Relaxed crystal structures

Ca2NbMoO6 (P21/c), relaxed in r2SCAN+U:
{"group": "P2_1/n", "cell": {"a": 5.483, "b": 5.678, "c": 7.86, "beta": 90.22}, "sites": [["Ca", "4e", 0.987, 0.0535, 0.2522], ["Mo", "2b", 0.5, 0, 0], ["Nb", "2c", 0, 0.5, 0], ["O", "4e", 0.0992, 0.4636, 0.2423], ["O", "4e", 0.7064, 0.3067, 0.048], ["O", "4e", 0.6905, 0.289, 0.4446]]}

CaLaTiMoO6 (P21), relaxed in r2SCAN+U:
{"group": "P2_1", "cell": {"a": 5.538, "b": 5.648, "c": 7.9, "beta": 89.88}, "sites": [["Ca", "2a", 0.7382, 0.047, 0.0014], ["La", "2a", 0.7596, 0.9583, 0.5002], ["Mo", "2a", 0.2509, -0.0007, 0.756], ["Ti", "2a", 0.7489, 0.4999, 0.764], ["O", "2a", 0.8486, 0.4631, 0.9897], ["O", "2a", 0.6669, 0.5209, 0.5072], ["O", "2a", 0.4657, 0.3046, 0.7955], ["O", "2a", 0.0327, 0.7016, 0.7042], ["O", "2a", 0.4409, 0.285, 0.1996], ["O", "2a", 0.0477, 0.7191, 0.3002]]}

AcMoO3 (Pnma), relaxed in r2SCAN+U:
{"group": "Pbnm", "cell": {"a": 5.815, "b": 5.876, "c": 8.238}, "sites": [["Ac", "4c", 0.9921, 0.0391, 0.25], ["Mo", "4b", 0.5, 0, 0], ["O", "4c", 0.0825, 0.4758, 0.25], ["O", "8d", 0.7093, 0.2897, 0.0441]]}

PrMoO3 (Pnma), relaxed in r2SCAN+U:
{"group": "Pbnm", "cell": {"a": 5.603, "b": 5.896, "c": 8.056}, "sites": [["Pr", "4c", 0.983, 0.0602, 0.25], ["Mo", "4b", 0.5, 0, 0], ["O", "4c", 0.1092, 0.4575, 0.25], ["O", "8d", 0.6952, 0.2996, 0.0558]]}

LaMoO3 (Cmcm), relaxed in r2SCAN+U:
{"group": "Cmcm", "cell": {"a": 3.308, "b": 10.388, "c": 7.723}, "sites": [["La", "4c", 0, 0.2538, 0.25], ["Mo", "4a", 0, 0, 0], ["O", "4c", 0, 0.9199, 0.25], ["O", "8f", 0, 0.6325, 0.0531]]}

LaMoO3 (R-3), relaxed in r2SCAN+U:
{"group": "R-3", "cell": {"a": 5.76, "c": 15.361}, "sites": [["La", "6c", 0, 0, 0.3716], ["Mo", "6c", 0, 0, 0.1571], ["O", "18f", 0.3067, 0.029, 0.2433]]}
